Relaxed structures: P-62m TaN(11-20) on R-3m Bi3Se4(0001)

5 cells of TaN(11-20) on 8 of Bi3Se4(0001), with [1-100] along [1-210]; the film is strained by +3.2% and −3.8% in the plane and +1.0% along its normal. The learned potential PET-MAD placed the film on the substrate, for up to three pairs of terminations. DFT then relaxed up to 6 Å on each side of the interface, with the rest of the substrate held and the rest of the film rigid, and the same atoms of each slab alone.

The interface (24 Bi, 75 N, 32 Se and 75 Ta atoms), relaxed in r2SCAN+rVV10:
206
Lattice="8.6541 0 0 0 14.9893 0 0 0 38.4" pbc="T T F"
Se 4.325 0.002 6.989
Se 8.652 0.002 6.989
Se 2.162 3.749 6.989
Se 6.489 3.749 6.989
Se 4.325 7.497 6.989
Se 8.652 7.497 6.989
Se 2.162 11.244 6.989
Se 6.489 11.244 6.989
Bi 0.001 2.499 8.382
Bi 4.328 2.499 8.382
Bi 2.164 6.246 8.382
Bi 6.491 6.246 8.382
Bi 0.001 9.993 8.382
Bi 4.328 9.993 8.382
Bi 2.164 13.741 8.382
Bi 6.491 13.741 8.382
Se 2.163 1.25 10.367
Se 6.49 1.25 10.367
Se 4.326 4.997 10.367
Se 8.653 4.997 10.367
Se 2.163 8.745 10.367
Se 6.49 8.745 10.367
Se 4.326 12.492 10.367
Se 8.653 12.492 10.367
Bi 0 0 11.998
Bi 4.327 0 11.998
Bi 2.163 3.747 11.998
Bi 6.491 3.747 11.998
Bi 0 7.495 11.998
Bi 4.327 7.495 11.998
Bi 2.163 11.242 11.998
Bi 6.491 11.242 11.998
Se 0.002 2.44 13.603
Se 4.306 2.455 13.606
Se 2.186 6.213 13.592
Se 6.498 6.197 13.584
Se 8.652 9.945 13.577
Se 4.297 9.953 13.582
Se 2.182 13.698 13.594
Se 6.493 13.682 13.591
Bi 2.161 1.227 15.632
Bi 6.497 1.22 15.596
Bi 0.01 5.005 15.581
Bi 4.337 4.997 15.611
Bi 2.158 8.761 15.633
Bi 6.481 8.762 15.586
Bi 4.328 12.483 15.633
Bi 8.647 12.482 15.606
Se 6.543 3.687 16.916
Se 8.596 7.476 16.948
Se 2.193 3.695 16.962
Se 4.316 7.486 16.986
Se 2.176 11.207 17.021
Se 6.525 11.195 16.982
Se 4.318 14.905 17.006
Se 8.611 14.904 16.974
N 0.672 0.885 19.803
N 5.976 0.887 19.791
N 0.658 3.877 19.804
N 5.961 3.871 19.826
N 0.675 6.859 19.813
N 5.976 6.853 19.799
N 0.661 9.851 19.783
N 5.968 9.855 19.793
N 0.661 12.876 19.781
N 5.969 12.859 19.785
N 3.316 0.88 20.189
N 3.319 3.871 20.199
N 3.316 6.86 20.196
N 3.319 9.858 20.18
N 3.318 12.865 20.176
Ta 1.825 11.367 20.64
Ta 4.81 14.36 20.648
Ta 1.827 2.374 20.67
Ta 4.805 2.369 20.677
Ta 1.83 5.37 20.677
Ta 4.806 5.366 20.68
Ta 1.829 8.367 20.668
Ta 4.808 8.363 20.661
Ta 4.805 11.36 20.661
Ta 1.83 14.366 20.663
Ta 7.645 0.874 20.766
Ta 7.646 3.87 20.779
Ta 7.645 6.865 20.771
Ta 7.646 9.863 20.76
Ta 7.644 12.864 20.756
N 1.62 0.876 22.33
N 5.015 0.863 22.327
N 1.617 3.873 22.334
N 5.014 3.865 22.34
N 1.619 6.872 22.335
N 5.015 6.866 22.332
N 1.62 9.873 22.321
N 5.013 9.859 22.325
N 1.621 12.864 22.319
N 5.013 12.861 22.321
N 7.644 0.87 22.81
N 7.644 3.869 22.818
N 7.644 6.868 22.813
N 7.644 9.866 22.806
N 7.644 12.862 22.803
Ta 6.185 8.361 23.349
Ta 0.45 11.371 23.344
Ta 6.184 11.358 23.346
Ta 0.45 14.367 23.348
Ta 6.185 14.354 23.346
Ta 3.318 0.87 23.372
Ta 0.449 2.376 23.353
Ta 6.185 2.362 23.353
Ta 3.315 3.869 23.376
Ta 0.448 5.375 23.355
Ta 6.185 5.362 23.355
Ta 3.317 6.868 23.374
Ta 0.449 8.374 23.35
Ta 3.316 9.866 23.37
Ta 3.317 12.862 23.369
N 0.677 0.888 24.924
N 5.959 0.854 24.924
N 0.677 3.886 24.924
N 5.959 3.852 24.924
N 5.959 6.85 24.924
N 0.677 6.884 24.924
N 5.959 9.848 24.924
N 0.677 9.882 24.924
N 5.959 12.846 24.924
N 0.677 12.88 24.924
N 3.318 0.871 25.424
N 3.318 3.869 25.424
N 3.318 6.867 25.424
N 3.318 9.864 25.424
N 3.318 12.862 25.424
Ta 7.643 0.872 26.011
Ta 1.866 2.372 25.975
Ta 4.768 2.37 25.974
Ta 7.643 3.87 26.011
Ta 1.866 5.369 25.975
Ta 4.768 5.368 25.974
Ta 7.643 6.868 26.011
Ta 1.866 8.367 25.975
Ta 4.768 8.366 25.974
Ta 7.643 9.866 26.011
Ta 1.866 11.365 25.975
Ta 4.768 11.364 25.974
Ta 7.643 12.864 26.011
Ta 1.866 14.363 25.975
Ta 4.768 14.362 25.974
N 1.686 0.868 27.589
N 4.953 0.868 27.595
N 1.686 3.866 27.589
N 4.953 3.866 27.595
N 1.686 6.864 27.589
N 4.953 6.864 27.595
N 1.686 9.862 27.589
N 4.953 9.862 27.595
N 1.686 12.86 27.589
N 4.953 12.86 27.595
N 7.643 0.87 28.002
N 7.643 3.867 28.002
N 7.643 6.865 28.002
N 7.643 9.863 28.002
N 7.643 12.861 28.002
Ta 0.439 2.369 28.558
Ta 6.198 2.368 28.564
Ta 0.439 5.367 28.558
Ta 6.198 5.366 28.564
Ta 0.439 8.365 28.558
Ta 6.198 8.364 28.564
Ta 0.439 11.363 28.558
Ta 6.198 11.361 28.564
Ta 0.439 14.361 28.558
Ta 6.198 14.359 28.564
Ta 3.313 0.865 28.76
Ta 3.313 3.863 28.76
Ta 3.313 6.861 28.76
Ta 3.313 9.859 28.76
Ta 3.313 12.857 28.76
N 0.535 0.868 30.141
N 0.535 3.866 30.141
N 0.535 6.864 30.141
N 0.535 9.862 30.141
N 0.535 12.86 30.141
N 6.122 0.867 30.161
N 6.122 3.865 30.161
N 6.122 6.863 30.161
N 6.122 9.861 30.161
N 6.122 12.858 30.161
Ta 1.869 2.368 31.018
Ta 4.804 2.368 31.048
Ta 1.869 5.366 31.018
Ta 4.804 5.366 31.048
Ta 1.869 8.364 31.018
Ta 4.804 8.364 31.048
Ta 1.869 11.362 31.018
Ta 4.804 11.362 31.048
Ta 1.869 14.36 31.018
Ta 4.804 14.36 31.048
N 3.346 0.871 31.137
N 3.346 3.869 31.137
N 3.346 6.866 31.137
N 3.346 9.864 31.137
N 3.346 12.862 31.137
Ta 7.668 0.865 31.401
Ta 7.668 3.863 31.401
Ta 7.668 6.861 31.401
Ta 7.668 9.859 31.401
Ta 7.668 12.857 31.401

The strained slab of P-62m TaN(11-20) alone (75 N and 75 Ta atoms), relaxed in r2SCAN+rVV10:
150
Lattice="8.6541 0 0 0 14.9893 0 0 0 25.6" pbc="T T F"
N 0.668 0.872 7.022
N 5.971 0.867 7.023
N 0.668 3.87 7.022
N 5.971 3.865 7.023
N 0.668 6.867 7.022
N 5.971 6.863 7.023
N 0.668 9.865 7.022
N 5.971 9.861 7.023
N 0.668 12.863 7.021
N 5.971 12.859 7.023
N 3.319 0.869 7.417
N 3.319 3.867 7.417
N 3.319 6.865 7.417
N 3.319 9.863 7.417
N 3.319 12.861 7.416
Ta 1.828 2.371 7.87
Ta 4.811 2.366 7.871
Ta 1.828 5.369 7.87
Ta 4.811 5.364 7.871
Ta 1.828 8.367 7.87
Ta 4.811 8.362 7.871
Ta 1.828 11.365 7.87
Ta 4.811 11.36 7.871
Ta 1.828 14.363 7.87
Ta 4.811 14.357 7.871
Ta 7.647 0.87 7.976
Ta 7.647 3.867 7.976
Ta 7.647 6.865 7.976
Ta 7.647 9.863 7.976
Ta 7.647 12.861 7.976
N 1.621 0.874 9.55
N 1.621 3.872 9.55
N 1.621 6.87 9.55
N 1.621 9.868 9.55
N 1.621 12.866 9.55
N 5.016 0.865 9.55
N 5.016 3.863 9.55
N 5.016 6.861 9.55
N 5.016 9.858 9.55
N 5.016 12.856 9.55
N 7.646 0.87 10.025
N 7.646 3.867 10.025
N 7.646 6.865 10.025
N 7.646 9.863 10.025
N 7.646 12.861 10.025
Ta 3.318 0.869 10.592
Ta 0.45 2.375 10.57
Ta 6.188 2.362 10.569
Ta 3.318 3.867 10.592
Ta 0.449 5.373 10.57
Ta 6.188 5.36 10.57
Ta 3.318 6.865 10.592
Ta 0.449 8.371 10.57
Ta 6.188 8.358 10.57
Ta 3.318 9.863 10.592
Ta 0.449 11.368 10.57
Ta 6.188 11.355 10.57
Ta 3.318 12.861 10.592
Ta 0.449 14.366 10.57
Ta 6.188 14.353 10.57
N 0.678 0.886 12.141
N 5.96 0.852 12.142
N 0.678 3.884 12.141
N 5.96 3.85 12.142
N 5.96 6.848 12.142
N 0.678 6.882 12.141
N 5.96 9.846 12.142
N 0.678 9.88 12.141
N 5.96 12.844 12.142
N 0.678 12.878 12.141
N 3.32 0.869 12.641
N 3.32 3.867 12.641
N 3.32 6.865 12.641
N 3.32 9.863 12.641
N 3.32 12.86 12.641
Ta 7.644 0.87 13.228
Ta 1.867 2.37 13.192
Ta 4.77 2.369 13.191
Ta 7.644 3.868 13.228
Ta 1.867 5.367 13.192
Ta 4.77 5.367 13.191
Ta 7.644 6.866 13.228
Ta 1.867 8.365 13.192
Ta 4.77 8.364 13.191
Ta 7.644 9.864 13.228
Ta 1.867 11.363 13.192
Ta 4.77 11.362 13.191
Ta 7.644 12.862 13.228
Ta 1.867 14.361 13.192
Ta 4.77 14.36 13.191
N 1.687 0.867 14.807
N 4.954 0.866 14.813
N 1.687 3.864 14.807
N 4.954 3.864 14.813
N 1.687 6.862 14.807
N 4.954 6.862 14.813
N 1.687 9.86 14.807
N 4.954 9.86 14.813
N 1.687 12.858 14.807
N 4.954 12.858 14.813
N 7.644 0.868 15.22
N 7.644 3.865 15.22
N 7.644 6.863 15.22
N 7.644 9.861 15.22
N 7.644 12.859 15.22
Ta 0.44 2.368 15.776
Ta 6.2 2.366 15.781
Ta 0.44 5.365 15.776
Ta 6.2 5.364 15.781
Ta 0.44 8.363 15.776
Ta 6.2 8.362 15.781
Ta 0.44 11.361 15.776
Ta 6.2 11.36 15.781
Ta 0.44 14.359 15.776
Ta 6.2 14.357 15.781
Ta 3.315 0.863 15.977
Ta 3.315 3.861 15.977
Ta 3.315 6.859 15.977
Ta 3.315 9.857 15.977
Ta 3.315 12.855 15.977
N 0.537 0.866 17.358
N 6.123 0.865 17.378
N 0.537 3.864 17.358
N 6.123 3.863 17.378
N 0.537 6.862 17.358
N 6.123 6.861 17.378
N 0.537 9.86 17.358
N 6.123 9.859 17.378
N 0.537 12.858 17.358
N 6.123 12.857 17.378
Ta 1.87 2.366 18.235
Ta 1.87 5.364 18.235
Ta 1.87 8.362 18.235
Ta 1.87 11.36 18.235
Ta 1.87 14.358 18.235
Ta 4.806 2.366 18.266
Ta 4.806 5.364 18.266
Ta 4.806 8.362 18.266
Ta 4.806 11.36 18.266
Ta 4.806 14.358 18.266
N 3.347 0.869 18.355
N 3.347 3.867 18.355
N 3.347 6.864 18.355
N 3.347 9.862 18.355
N 3.347 12.86 18.355
Ta 7.67 0.863 18.619
Ta 7.67 3.861 18.619
Ta 7.67 6.859 18.619
Ta 7.67 9.857 18.619
Ta 7.67 12.855 18.619
